Relaxed point defects in PdPt5 (Cmmm)

Each is one defect in a periodic cell, named by the atoms that it adds and removes. Nearby atoms may have rearranged, and its site needn't be the most stable one. Unless it was free, the lattice is the bulk crystal's, which may come from another functional.

One interstitial C atom (CPd2Pt10), relaxed in r2SCAN with the lattice free:
13
Lattice="4.0364 -0.0101 3.9894 -4.0364 0.0101 3.9894 -6.0395 -5.9273 0" pbc="T T T"
Pt -4.012 -5.931 2.046
Pt -1.999 -3.916 1.983
Pt -4.023 -2.009 2.012
C -8.049 -5.921 3.992
Pd -2.033 -5.918 3.992
Pt -4.027 -3.964 3.992
Pt 0.028 -3.921 3.992
Pt -6.03 -1.951 3.992
Pt -2.013 -2.014 3.992
Pd 0.048 -0.017 3.992
Pt -4.012 -5.931 5.939
Pt -1.999 -3.916 6.001
Pt -4.023 -2.009 5.972
